Relaxed structures from a DFT study of Sb on P's site in In4AsP3 (P-43m)

They can include metastable forms and reference structures, such as a clean host or a free molecule. Learned potentials proposed many of the starting structures, and made any amorphous part.

A periodic cell (As6In24P17Sb), relaxed in r2SCAN+rVV10:
48
Lattice="-5.9341 -5.9341 5.9341 -5.9341 5.9341 5.9341 -5.9341 0 -11.8683" pbc="T T T"
In -7.547 1.384 -7.343
P -8.862 -2.97 -5.961
As -5.926 -0.048 -5.901
P -8.936 2.964 -5.919
In -10.254 -4.539 -4.53
In -7.432 -1.54 -4.398
In -10.377 1.505 -4.413
In -13.372 4.428 -4.429
Sb -11.871 -2.968 -2.967
P -8.86 0.033 -2.978
P -2.969 -0.015 -2.975
P -11.867 2.973 -2.972
P -5.929 -2.968 -2.929
In -7.445 -4.434 -1.505
In -4.423 -1.498 -1.494
In -13.356 1.502 -1.534
In -7.419 1.527 -1.509
In -10.356 4.424 -1.517
In -10.251 -1.398 -1.404
P -8.864 -2.971 0.035
As -11.867 0.041 0.034
As -5.94 -0.001 -0.001
P -8.899 2.968 -0.007
In -10.354 -4.438 1.499
In -13.346 -1.544 1.484
In -7.431 -1.493 1.533
In -10.358 1.54 1.529
In -4.426 1.498 1.493
In -7.441 4.436 1.485
P -5.933 2.968 2.922
P -11.848 -2.975 2.952
P -5.956 -2.972 2.98
P -14.788 -0.047 2.961
P -8.9 0.021 2.968
P -3.011 -0.046 2.958
In -7.452 -4.445 4.422
In -10.374 -1.493 4.399
In -4.448 -1.539 4.439
In -7.435 1.542 4.402
In -4.429 4.399 4.389
P -8.937 -2.974 5.889
As -11.864 0.004 5.927
As -5.93 0.039 5.893
P -8.898 2.971 5.934
As -5.935 5.893 5.893
In -7.549 -1.403 7.327
In -10.388 1.538 7.434
P -8.941 0.036 8.894

A periodic cell (As6In24P17Sb, charge +2), relaxed in r2SCAN+rVV10:
48
Lattice="-5.9341 -5.9341 5.9341 -5.9341 5.9341 5.9341 -5.9341 0 -11.8683" pbc="T T T"
In -7.449 -1.499 -10.34
In -7.523 1.363 -7.313
P -8.7 -2.887 -6.116
As -11.778 -0.007 -5.953
P -8.955 2.973 -5.956
As -6.02 -0.047 -5.761
In -10.174 -4.593 -5.154
In -10.32 1.492 -4.394
In -7.464 -1.582 -4.272
P -14.792 -0.056 -2.997
P -3.036 -0.019 -2.978
P -11.799 3.017 -3.03
Sb -11.375 -3.41 -2.873
P -8.881 0.026 -2.909
In -13.259 1.501 -1.664
In -4.433 -1.527 -1.476
In -7.461 1.551 -1.464
In -7.501 -4.35 -1.399
In -10.477 4.495 -1.438
In -10.169 -1.429 -1.29
As -5.952 -0.005 -0.022
As -11.869 0.07 0.009
P -8.953 3.019 -0.02
P -8.835 -2.925 0.214
In -13.322 -1.56 1.377
In -10.339 1.55 1.546
In -4.452 1.494 1.45
In -7.487 4.426 1.517
In -10.415 -4.398 1.551
In -7.353 -1.449 1.62
P -2.986 0.025 2.922
P -5.971 2.909 2.897
P -5.882 -3 2.983
P -11.936 -2.902 3.006
P -8.884 0.036 2.999
P -11.872 2.913 3.047
P -15.329 0.49 3.12
In -7.483 -4.432 4.321
In -4.443 4.332 4.289
In -4.389 -1.508 4.361
In -10.385 -1.441 4.41
In -7.436 1.525 4.463
As -6.034 5.793 5.728
P -8.942 -3.009 5.85
As -11.924 -0.013 5.941
P -8.888 2.966 5.963
In -7.54 -1.442 7.202
In -10.362 1.478 7.406

A periodic cell (As6In24P17Sb, charge +4, atomic moments summing to 1.1 μB), relaxed in r2SCAN+rVV10:
48
Lattice="-5.9341 -5.9341 5.9341 -5.9341 5.9341 5.9341 -5.9341 0 -11.8683" pbc="T T T"
In -7.687 1.254 -7.217
P -8.723 -2.862 -6.116
As -11.803 -0.004 -5.954
P -8.977 3 -5.95
As -5.915 -0.022 -5.809
In -10.076 -4.657 -5.147
In -10.374 1.515 -4.405
In -7.467 -1.556 -4.318
P -8.888 0.034 -2.966
P -3.027 0.008 -2.964
P -11.827 3.038 -3.037
Sb -11.117 -3.779 -2.607
In -13.264 1.523 -1.669
In -4.411 -1.515 -1.49
In -7.446 1.534 -1.472
In -10.409 4.401 -1.456
In -7.389 -4.353 -1.423
In -10.117 -1.352 -1.269
As -5.939 -0.006 -0.035
As -11.884 0.061 -0.014
P -8.915 2.981 -0.009
P -8.815 -2.955 0.159
In -13.342 -1.541 1.395
In -1.548 -1.503 1.518
In -10.326 1.54 1.531
In -4.493 1.53 1.459
In -7.502 4.466 1.504
In -10.387 -4.355 1.59
In -7.38 -1.395 1.601
P -3.029 0.014 2.907
P -6.009 2.94 2.898
P -5.942 -2.984 2.955
P -11.953 -2.9 2.993
P -8.915 0.029 2.998
P -11.844 2.957 2.992
P -15.115 0.314 3.105
In -7.483 -4.408 4.349
In -4.482 4.347 4.289
In -10.404 -1.463 4.402
In -4.455 -1.529 4.353
In -7.449 1.528 4.446
As -6.038 5.833 5.785
P -8.959 -3.002 5.865
P -8.899 2.969 5.948
As -11.884 -0.012 5.951
In -7.737 -1.252 7.123
In -10.386 1.53 7.409
P -8.929 0.013 8.911

A periodic cell (As6In24P17Sb, charge +1, atomic moments summing to 0.6 μB), relaxed in r2SCAN+rVV10:
48
Lattice="-5.9341 -5.9341 5.9341 -5.9341 5.9341 5.9341 -5.9341 0 -11.8683" pbc="T T T"
In -7.574 1.379 -7.349
P -8.867 -2.968 -5.961
As -5.924 -0.039 -5.91
P -8.935 2.964 -5.918
In -10.225 -4.547 -4.521
In -7.433 -1.541 -4.41
In -10.381 1.519 -4.409
Sb -11.87 -2.973 -2.968
P -8.845 0.046 -2.996
P -2.97 -0.017 -2.975
P -11.869 2.978 -2.969
P -5.936 -2.975 -2.94
In -7.435 -4.444 -1.506
In -4.429 -1.504 -1.509
In -13.359 1.515 -1.534
In -7.414 1.535 -1.505
In -10.354 4.422 -1.514
In -10.221 -1.355 -1.409
P -8.874 -2.977 0.014
As -11.878 0.031 0.027
As -5.939 -0.006 -0.007
P -8.896 2.968 -0.002
In -10.355 -4.433 1.5
In -13.342 -1.557 1.492
In -7.431 -1.492 1.523
In -10.353 1.54 1.526
In -4.436 1.487 1.497
In -7.433 4.434 1.498
P -5.928 2.964 2.932
P -11.833 -2.978 2.961
P -5.967 -2.977 2.973
P -14.778 -0.061 2.967
P -3.016 -0.059 2.954
P -8.899 0.01 2.965
In -7.451 -4.443 4.421
In -10.37 -1.49 4.41
In -4.452 -1.549 4.431
In -7.442 1.542 4.402
In -4.43 4.4 4.4
P -8.928 -2.986 5.909
As -11.863 -0.001 5.932
As -5.921 0.03 5.898
P -8.901 2.969 5.929
As -5.937 5.901 5.903
In -7.58 -1.363 7.328
In -10.393 1.544 7.429
In -7.439 4.424 7.436
P -8.954 0.048 8.91

A periodic cell (As6In24P17Sb, charge +3, atomic moments summing to 0.5 μB), relaxed in r2SCAN+rVV10:
48
Lattice="-5.9341 -5.9341 5.9341 -5.9341 5.9341 5.9341 -5.9341 0 -11.8683" pbc="T T T"
In -7.578 1.31 -7.323
P -8.716 -2.882 -6.096
As -11.772 -0.001 -5.957
P -8.962 2.963 -5.978
As -5.993 -0.039 -5.781
In -10.067 -4.67 -5.13
In -10.332 1.508 -4.394
In -7.452 -1.568 -4.284
P -3.028 -0.005 -2.968
P -11.811 3.025 -3.032
P -8.857 0.051 -2.937
Sb -11.277 -3.53 -2.761
In -13.264 1.523 -1.665
In -4.433 -1.509 -1.48
In -7.449 1.562 -1.461
In -7.461 -4.36 -1.398
In -10.465 4.454 -1.429
In -10.116 -1.367 -1.301
As -5.956 0.003 -0.015
As -11.868 0.067 -0.013
P -8.945 3.004 -0.007
P -8.844 -2.94 0.184
In -13.279 -1.612 1.336
In -1.529 -1.522 1.512
In -4.464 1.495 1.47
In -7.499 4.439 1.517
In -10.409 -4.395 1.561
In -7.388 -1.431 1.603
In -10.345 1.551 1.555
P -3.009 -0.015 2.912
P -5.982 2.93 2.904
P -5.926 -2.988 2.963
P -11.923 -2.906 3.006
P -8.903 0.037 3.002
P -11.872 2.928 3.045
P -15.256 0.413 3.132
In -7.479 -4.418 4.334
In -4.457 4.343 4.295
In -4.42 -1.536 4.355
In -10.39 -1.446 4.413
In -7.438 1.526 4.447
As -6.029 5.83 5.776
P -8.95 -3.014 5.868
As -11.914 -0.018 5.947
P -8.9 2.962 5.941
In -7.665 -1.304 7.141
In -10.387 1.514 7.401
P -8.902 -0.005 8.894

A periodic cell (As12In48P35Sb), relaxed in r2SCAN+rVV10:
96
Lattice="5.9341 11.8683 5.9341 5.9341 5.9341 -11.8683 -5.9341 11.8683 -5.9341" pbc="T T T"
P 0.001 14.831 -14.834
In 1.503 16.297 -13.381
P 2.963 14.841 -11.871
As 5.936 17.799 -11.864
As 0.004 17.765 -11.828
P 3.006 20.764 -11.83
In 4.308 10.469 -10.471
In 1.486 13.398 -10.371
In 7.438 13.378 -10.355
In 4.425 16.294 -10.362
In 1.505 19.312 -10.355
In 7.441 19.302 -10.357
In -1.519 16.278 -10.336
In 4.446 22.236 -10.339
Sb 5.931 8.901 -8.897
P -2.955 11.865 -8.909
P 2.927 11.905 -8.898
P 0.005 14.839 -8.899
P 5.934 14.838 -8.9
P 2.969 17.8 -8.9
P -0.001 20.766 -8.895
P 5.932 20.758 -8.901
P 2.967 23.741 -8.895
P 8.896 23.737 -8.902
In -1.478 13.363 -7.461
In 7.419 22.231 -7.462
In 1.506 10.353 -7.443
In 4.428 13.378 -7.444
In 1.512 16.294 -7.441
In 7.443 16.293 -7.437
In 4.429 19.302 -7.44
In 1.508 22.23 -7.44
In 4.423 25.247 -7.435
In 4.307 7.324 -7.327
In 7.558 10.474 -7.329
P -2.924 14.832 -5.97
P 8.861 20.76 -5.971
As -0.01 5.933 -5.921
P 2.927 8.898 -5.891
As 0.009 11.864 -5.935
As 5.928 11.904 -5.896
P 2.968 14.833 -5.933
P 8.905 14.837 -5.929
As 0.002 17.795 -5.939
As 5.932 17.794 -5.933
P 2.97 20.765 -5.941
As 5.932 23.738 -5.938
In -4.312 13.261 -4.536
In 1.486 7.429 -4.395
In -1.48 10.337 -4.437
In 4.429 10.355 -4.422
In 1.51 13.372 -4.426
In 7.44 13.399 -4.401
In -1.5 16.291 -4.423
In 4.424 16.292 -4.425
In 10.364 16.294 -4.419
In 1.513 19.297 -4.442
In 7.434 19.305 -4.425
In 4.431 22.224 -4.436
P 2.962 5.927 -2.955
P 0.001 8.9 -2.956
P -2.923 11.828 -2.965
P 2.963 11.86 -2.964
P 0.005 14.831 -2.965
P 5.911 14.83 -2.951
P -2.923 17.842 -2.969
P 2.965 17.798 -2.968
P 8.854 17.757 -2.964
P 0.019 20.767 -2.99
P 5.932 20.764 -2.967
In 1.501 4.415 -1.503
In 4.426 7.437 -1.503
In -1.518 7.459 -1.52
In 1.507 10.359 -1.5
In -1.5 13.375 -1.506
In 4.414 13.364 -1.5
In 1.506 16.296 -1.503
In 7.406 16.271 -1.488
In -1.476 19.339 -1.505
In 4.427 19.3 -1.508
In 1.521 22.211 -1.534
As 0.004 5.968 -0.032
P 2.967 8.899 0.004
As 5.933 11.865 -0.001
P 2.96 14.83 0.004
P 8.895 14.831 0.008
As 0.003 17.805 0.002
P 2.972 20.764 -0.005
As -0.002 23.695 -0.038
In 4.429 10.359 1.505
In 7.439 13.366 1.51
In 4.418 16.29 1.511
In 1.51 19.311 1.503
P 2.969 11.861 2.969
P 5.932 14.83 2.966
In 4.429 13.373 4.425

A periodic cell (As6In24P17Sb, charge +1, net moment 1 μB), relaxed in HSE06:
48
Lattice="-5.9341 -5.9341 5.9341 -5.9341 5.9341 5.9341 -5.9341 0 -11.8683" pbc="T T T"
In -7.597 1.36 -7.346
P -8.863 -2.969 -5.956
As -5.922 -0.033 -5.917
P -8.935 2.964 -5.92
In -10.206 -4.569 -4.53
In -7.432 -1.531 -4.409
In -10.377 1.52 -4.408
Sb -11.867 -2.982 -2.971
P -2.965 -0.012 -2.972
P -8.837 0.059 -2.989
P -11.866 2.976 -2.971
P -5.937 -2.974 -2.949
In -7.429 -4.446 -1.508
In -4.429 -1.503 -1.515
In -13.358 1.52 -1.535
In -7.405 1.544 -1.5
In -10.354 4.417 -1.511
In -10.198 -1.341 -1.402
P -8.872 -2.981 0.011
As -11.879 0.027 0.021
As -5.936 -0.006 -0.007
P -8.895 2.968 0
In -10.351 -4.434 1.503
In -13.344 -1.556 1.493
In -7.431 -1.492 1.521
In -10.351 1.537 1.523
In -4.438 1.489 1.501
In -7.436 4.43 1.504
P -5.931 2.962 2.941
P -11.832 -2.975 2.955
P -5.967 -2.976 2.968
P -14.776 -0.065 2.973
P -3.027 -0.068 2.952
P -8.901 0.008 2.962
In -7.449 -4.434 4.423
In -4.456 -1.556 4.434
In -10.371 -1.49 4.406
In -7.448 1.537 4.404
In -4.429 4.402 4.399
P -8.93 -2.981 5.912
As -11.864 -0.005 5.935
As -5.92 0.028 5.903
P -8.905 2.971 5.923
As -5.944 5.9 5.905
In -7.6 -1.344 7.325
In -10.393 1.547 7.425
In -7.444 4.416 7.437
P -8.959 0.057 8.912

A periodic cell (As6In24P17Sb), relaxed in HSE06:
48
Lattice="-5.9341 -5.9341 5.9341 -5.9341 5.9341 5.9341 -5.9341 0 -11.8683" pbc="T T T"
In -7.547 1.384 -7.343
P -8.862 -2.97 -5.961
As -5.926 -0.048 -5.901
P -8.936 2.964 -5.919
In -10.254 -4.539 -4.53
In -7.432 -1.54 -4.398
In -10.377 1.505 -4.413
In -13.372 4.428 -4.429
Sb -11.871 -2.968 -2.967
P -8.86 0.033 -2.978
P -2.969 -0.015 -2.975
P -11.867 2.973 -2.972
P -5.929 -2.968 -2.929
In -7.445 -4.434 -1.505
In -4.423 -1.498 -1.494
In -13.356 1.502 -1.534
In -7.419 1.527 -1.509
In -10.356 4.424 -1.517
In -10.251 -1.398 -1.404
P -8.864 -2.971 0.035
As -11.867 0.041 0.034
As -5.94 -0.001 -0.001
P -8.899 2.968 -0.007
In -10.354 -4.438 1.499
In -13.346 -1.544 1.484
In -7.431 -1.493 1.533
In -10.358 1.54 1.529
In -4.426 1.498 1.493
In -7.441 4.436 1.485
P -5.933 2.968 2.922
P -11.848 -2.975 2.952
P -5.956 -2.972 2.98
P -14.788 -0.047 2.961
P -8.9 0.021 2.968
P -3.011 -0.046 2.958
In -7.452 -4.445 4.422
In -10.374 -1.493 4.399
In -4.448 -1.539 4.439
In -7.435 1.542 4.402
In -4.429 4.399 4.389
P -8.937 -2.974 5.889
As -11.864 0.004 5.927
As -5.93 0.039 5.893
P -8.898 2.971 5.934
As -5.935 5.893 5.893
In -7.549 -1.403 7.327
In -10.388 1.538 7.434
P -8.941 0.036 8.894

A periodic cell (As6In24P17Sb, charge +2), relaxed in HSE06:
48
Lattice="-5.9341 -5.9341 5.9341 -5.9341 5.9341 5.9341 -5.9341 0 -11.8683" pbc="T T T"
In -7.532 1.306 -7.315
P -8.727 -2.896 -6.097
As -11.769 0.013 -5.983
P -8.968 2.929 -5.98
As -6.008 -0.058 -5.753
In -10.179 -4.578 -5.058
In -10.339 1.491 -4.374
In -7.459 -1.58 -4.286
P -3.011 -0.022 -2.968
P -11.815 3.016 -3.013
P -8.88 0.017 -2.919
P -5.969 2.994 -2.925
Sb -11.337 -3.482 -2.781
P -9.449 -5.387 -2.739
In -13.288 1.512 -1.647
In -4.439 -1.509 -1.479
In -7.469 1.542 -1.464
In -7.505 -4.324 -1.391
In -10.478 4.489 -1.432
In -10.161 -1.428 -1.306
As -5.95 0.008 -0.008
As -11.854 0.083 -0.004
P -8.954 3.012 -0.014
P -8.839 -2.909 0.218
In -13.191 -1.71 1.251
In -4.445 1.494 1.477
In -7.484 4.439 1.495
In -10.386 -4.42 1.555
In -7.371 -1.438 1.619
In -10.351 1.558 1.565
P -2.976 -0.008 2.912
P -5.967 2.933 2.895
P -5.899 -2.991 2.969
P -8.895 0.043 3.003
P -11.88 2.926 3.054
In -7.461 -4.436 4.333
In -4.391 -1.53 4.349
In -4.443 4.353 4.291
In -10.392 -1.44 4.409
In -7.432 1.539 4.434
P -8.946 -3.017 5.847
As -6.004 5.811 5.751
As -11.922 0.006 5.927
P -8.894 2.968 5.94
In -7.63 -1.327 7.115
In -10.372 1.503 7.4
In -7.438 4.418 7.43
P -8.878 -0.026 8.869

A periodic cell (As6In24P17Sb, charge +4, net moment 2 μB), relaxed in HSE06:
48
Lattice="-5.9341 -5.9341 5.9341 -5.9341 5.9341 5.9341 -5.9341 0 -11.8683" pbc="T T T"
In -7.766 1.192 -7.186
P -8.765 -2.867 -6.104
As -11.821 0.01 -5.978
P -9.006 2.994 -5.967
As -5.915 -0.023 -5.837
In -10.064 -4.672 -5.075
In -10.405 1.513 -4.41
In -7.468 -1.57 -4.334
P -3.003 0.012 -2.964
P -8.873 0.055 -3.004
P -11.843 3.025 -3.028
P -5.91 -2.952 -2.939
P -5.987 3.008 -2.938
Sb -10.963 -3.92 -2.367
In -13.31 1.531 -1.673
In -4.416 -1.487 -1.485
In -7.442 1.538 -1.473
In -10.409 4.364 -1.454
In -7.36 -4.347 -1.429
In -10.06 -1.232 -1.23
As -5.946 0.006 -0.027
As -11.906 0.094 -0.012
P -8.915 2.972 0.005
P -8.845 -2.958 0.118
In -13.248 -1.66 1.311
In -1.536 -1.517 1.497
In -10.343 1.548 1.548
In -4.495 1.539 1.464
In -7.496 4.468 1.495
In -10.375 -4.379 1.591
In -7.396 -1.4 1.586
P -5.96 -2.974 2.942
P -3.033 -0.008 2.882
P -6 2.962 2.89
P -8.916 0.038 2.989
P -15.081 0.274 3.126
In -4.477 -1.528 4.338
In -4.501 4.383 4.287
In -7.477 -4.394 4.354
In -10.402 -1.449 4.393
In -7.445 1.55 4.414
As -6.03 5.862 5.807
P -8.969 -2.992 5.86
As -11.883 -0.007 5.949
P -8.901 2.974 5.928
In -7.777 -1.207 7.084
In -10.401 1.556 7.4
P -8.951 0.03 8.891

A periodic cell (As6In24P17Sb, charge +3, net moment 1 μB), relaxed in HSE06:
48
Lattice="-5.9341 -5.9341 5.9341 -5.9341 5.9341 5.9341 -5.9341 0 -11.8683" pbc="T T T"
In -7.644 1.227 -7.324
P -8.734 -2.884 -6.074
As -11.797 0.014 -5.961
P -8.973 2.938 -6.01
As -5.973 -0.027 -5.781
In -10.019 -4.718 -5.078
In -10.349 1.506 -4.395
In -7.444 -1.565 -4.293
P -8.865 0.044 -2.957
P -2.995 -0.014 -2.953
P -11.816 3.027 -3.031
P -5.958 2.985 -2.936
Sb -11.248 -3.631 -2.606
In -13.285 1.532 -1.663
In -4.43 -1.502 -1.482
In -7.46 1.543 -1.472
In -7.443 -4.313 -1.381
In -10.464 4.439 -1.428
In -10.118 -1.382 -1.326
As -5.948 0.013 -0.022
As -11.858 0.075 -0.034
P -8.94 2.999 -0.014
P -8.822 -2.904 0.202
In -13.13 -1.775 1.192
In -1.526 -1.519 1.502
In -10.345 1.543 1.547
In -4.474 1.518 1.468
In -7.493 4.445 1.5
In -10.346 -4.409 1.568
In -7.38 -1.404 1.611
P -3.049 -0.048 2.891
P -5.986 2.942 2.901
P -5.938 -2.975 2.965
P -8.901 0.052 3.003
P -11.859 2.939 3.03
P -15.318 0.504 3.227
In -4.476 4.368 4.292
In -7.466 -4.406 4.353
In -4.445 -1.551 4.379
In -10.396 -1.441 4.389
In -7.443 1.548 4.44
As -6.012 5.847 5.798
P -8.958 -2.995 5.864
As -11.913 -0.01 5.932
P -8.904 2.973 5.941
In -7.74 -1.229 7.106
In -10.41 1.537 7.397
P -8.935 0.029 8.895

A periodic cell (As6In24P17Sb, charge +1, net moment 1 μB), relaxed in DD-RSH-CAM:
48
Lattice="-5.9341 -5.9341 5.9341 -5.9341 5.9341 5.9341 -5.9341 0 -11.8683" pbc="T T T"
In -7.599 1.36 -7.344
P -8.862 -2.968 -5.958
As -5.922 -0.035 -5.915
P -8.936 2.964 -5.918
In -10.203 -4.569 -4.531
In -7.433 -1.534 -4.407
In -10.378 1.52 -4.406
Sb -11.868 -2.981 -2.97
P -2.965 -0.012 -2.972
P -8.836 0.06 -2.991
P -11.866 2.978 -2.971
P -5.937 -2.974 -2.947
In -7.431 -4.446 -1.509
In -4.428 -1.504 -1.515
In -13.357 1.52 -1.537
In -7.406 1.545 -1.501
In -10.354 4.417 -1.512
In -10.196 -1.34 -1.401
P -8.871 -2.981 0.012
As -11.88 0.029 0.023
As -5.937 -0.006 -0.007
P -8.895 2.968 0
In -10.35 -4.434 1.503
In -13.344 -1.558 1.493
In -7.432 -1.492 1.522
In -10.351 1.539 1.524
In -4.436 1.49 1.502
In -7.437 4.43 1.504
P -5.93 2.962 2.939
P -11.831 -2.976 2.956
P -5.968 -2.976 2.969
P -14.775 -0.067 2.972
P -3.028 -0.069 2.952
P -8.901 0.009 2.962
In -7.451 -4.434 4.422
In -4.456 -1.558 4.434
In -10.37 -1.49 4.405
In -7.448 1.539 4.402
In -4.428 4.4 4.398
P -8.931 -2.981 5.912
As -11.863 -0.004 5.935
As -5.92 0.03 5.901
P -8.904 2.971 5.923
As -5.943 5.898 5.904
In -7.601 -1.343 7.324
In -10.392 1.548 7.426
In -7.445 4.417 7.437
P -8.96 0.058 8.914

A periodic cell (As6In24P17Sb), relaxed in DD-RSH-CAM:
48
Lattice="-5.9341 -5.9341 5.9341 -5.9341 5.9341 5.9341 -5.9341 0 -11.8683" pbc="T T T"
In -7.559 1.38 -7.337
P -8.859 -2.97 -5.962
As -5.928 -0.047 -5.9
P -8.939 2.963 -5.916
In -10.242 -4.55 -4.541
In -7.436 -1.538 -4.394
In -10.377 1.507 -4.408
Sb -11.867 -2.969 -2.972
P -8.858 0.038 -2.971
P -2.966 -0.013 -2.971
P -11.866 2.974 -2.971
P -5.931 -2.969 -2.933
In -7.444 -4.434 -1.506
In -4.424 -1.499 -1.499
In -13.356 1.506 -1.536
In -7.414 1.534 -1.508
In -10.357 4.423 -1.516
In -10.238 -1.394 -1.395
P -8.86 -2.972 0.039
As -11.868 0.04 0.032
As -5.936 0.001 0.001
P -8.898 2.969 -0.006
In -10.351 -4.438 1.503
In -13.35 -1.543 1.488
In -7.428 -1.494 1.535
In -10.36 1.542 1.527
In -4.424 1.502 1.499
In -7.442 4.434 1.49
P -11.847 -2.974 2.947
P -5.936 2.967 2.927
P -5.953 -2.975 2.977
P -3.014 -0.05 2.961
P -14.789 -0.048 2.964
P -8.901 0.02 2.963
In -7.45 -4.439 4.422
In -10.374 -1.493 4.393
In -4.45 -1.545 4.438
In -7.44 1.541 4.4
In -4.426 4.398 4.385
P -8.943 -2.973 5.886
As -11.864 0.002 5.927
As -5.931 0.039 5.892
P -8.9 2.972 5.93
As -5.936 5.887 5.889
In -7.562 -1.396 7.319
In -10.385 1.538 7.433
In -7.44 4.424 7.441
P -8.94 0.039 8.893

A periodic cell (As6In24P17Sb, charge +2), relaxed in DD-RSH-CAM:
48
Lattice="-5.9341 -5.9341 5.9341 -5.9341 5.9341 5.9341 -5.9341 0 -11.8683" pbc="T T T"
In -7.533 1.324 -7.319
P -8.7 -2.88 -6.115
As -11.766 0.002 -5.969
P -8.969 2.945 -5.981
As -6.019 -0.054 -5.747
In -10.155 -4.583 -5.106
In -10.328 1.49 -4.38
In -7.46 -1.59 -4.271
P -14.799 -0.038 -3
P -3.019 -0.022 -2.97
P -11.8 3.023 -3.026
P -8.886 0.014 -2.915
P -5.981 3.008 -2.919
P -9.468 -5.375 -2.751
Sb -11.335 -3.465 -2.809
In -13.272 1.513 -1.664
In -4.436 -1.516 -1.476
In -7.473 1.543 -1.465
In -7.516 -4.332 -1.389
In -10.479 4.494 -1.43
In -10.174 -1.425 -1.294
As -5.952 0.006 -0.016
As -11.872 0.082 0.006
P -8.956 3.014 -0.018
P -8.841 -2.91 0.228
In -13.227 -1.683 1.282
In -4.446 1.496 1.465
In -7.488 4.434 1.501
In -10.399 -4.413 1.56
In -7.364 -1.437 1.624
In -10.35 1.555 1.56
P -2.982 0.004 2.911
P -5.972 2.92 2.89
P -5.891 -2.997 2.97
P -8.889 0.048 3.003
P -11.876 2.912 3.062
In -7.465 -4.434 4.329
In -4.446 4.347 4.279
In -4.39 -1.527 4.35
In -10.387 -1.438 4.408
In -7.427 1.535 4.45
As -6.011 5.804 5.741
P -8.942 -3.014 5.846
As -11.926 -0.001 5.928
P -8.892 2.967 5.95
In -7.593 -1.375 7.152
In -10.367 1.49 7.402
In -7.44 4.426 7.438

A periodic cell (As6In24P17Sb, charge +4, net moment 2 μB), relaxed in DD-RSH-CAM:
48
Lattice="-5.9341 -5.9341 5.9341 -5.9341 5.9341 5.9341 -5.9341 0 -11.8683" pbc="T T T"
In -7.755 1.216 -7.194
P -8.747 -2.855 -6.117
As -11.811 0 -5.967
P -9.004 3.006 -5.961
As -5.913 -0.015 -5.836
In -10.053 -4.667 -5.097
In -10.396 1.516 -4.411
In -7.467 -1.566 -4.331
P -3.013 0.013 -2.966
P -8.876 0.053 -2.999
P -11.835 3.033 -3.034
P -5.907 -2.957 -2.943
Sb -10.986 -3.904 -2.411
In -13.295 1.532 -1.676
In -4.412 -1.495 -1.485
In -7.444 1.538 -1.473
In -10.406 4.374 -1.456
In -7.364 -4.349 -1.432
In -10.079 -1.254 -1.243
As -5.947 0 -0.033
As -11.909 0.088 -0.008
P -8.916 2.974 0.001
P -8.845 -2.962 0.12
In -13.283 -1.622 1.345
In -1.541 -1.511 1.505
In -10.339 1.542 1.542
In -4.5 1.537 1.461
In -7.502 4.467 1.498
In -10.385 -4.367 1.594
In -7.396 -1.404 1.585
P -5.955 -2.983 2.937
P -3.036 0.003 2.885
P -6.009 2.952 2.894
P -11.932 -2.91 3.002
P -8.915 0.034 2.99
P -15.08 0.278 3.114
In -4.474 -1.53 4.335
In -4.505 4.377 4.288
In -7.477 -4.399 4.35
In -10.395 -1.452 4.402
In -7.445 1.536 4.429
As -6.035 5.861 5.809
P -8.963 -3.002 5.864
P -8.898 2.972 5.934
As -11.885 -0.011 5.95
In -7.759 -1.231 7.107
In -10.391 1.542 7.4
P -8.944 0.024 8.904

A periodic cell (As6In24P17Sb, charge +3, net moment 1 μB), relaxed in DD-RSH-CAM:
48
Lattice="-5.9341 -5.9341 5.9341 -5.9341 5.9341 5.9341 -5.9341 0 -11.8683" pbc="T T T"
In -7.619 1.276 -7.327
P -8.717 -2.861 -6.1
P -8.967 2.969 -5.993
As -11.786 -0.004 -5.948
As -5.978 -0.023 -5.785
In -10.012 -4.719 -5.142
In -10.339 1.509 -4.402
In -7.446 -1.57 -4.287
P -3.022 -0.005 -2.956
P -8.86 0.054 -2.954
P -11.807 3.03 -3.038
Sb -11.176 -3.672 -2.645
In -13.274 1.53 -1.671
In -4.43 -1.511 -1.475
In -7.458 1.557 -1.461
In -7.453 -4.337 -1.398
In -10.459 4.445 -1.431
In -10.121 -1.371 -1.32
As -5.953 0.007 -0.026
As -11.872 0.074 -0.024
P -8.945 3.002 -0.003
P -8.837 -2.929 0.192
In -13.237 -1.66 1.297
In -1.532 -1.516 1.512
In -4.481 1.513 1.469
In -7.502 4.449 1.512
In -10.388 -4.389 1.577
In -7.38 -1.419 1.602
In -10.344 1.54 1.552
P -3.037 -0.02 2.897
P -5.995 2.936 2.903
P -5.928 -2.987 2.955
P -11.918 -2.914 3.01
P -8.895 0.042 3.001
P -11.859 2.932 3.035
P -15.268 0.44 3.163
In -7.476 -4.405 4.338
In -4.479 4.363 4.296
In -4.442 -1.54 4.359
In -10.389 -1.44 4.405
In -7.436 1.529 4.452
As -6.036 5.845 5.789
P -8.958 -3.006 5.866
As -11.917 -0.015 5.941
P -8.898 2.964 5.947
In -7.717 -1.267 7.126
In -10.396 1.515 7.397
P -8.924 0.012 8.902
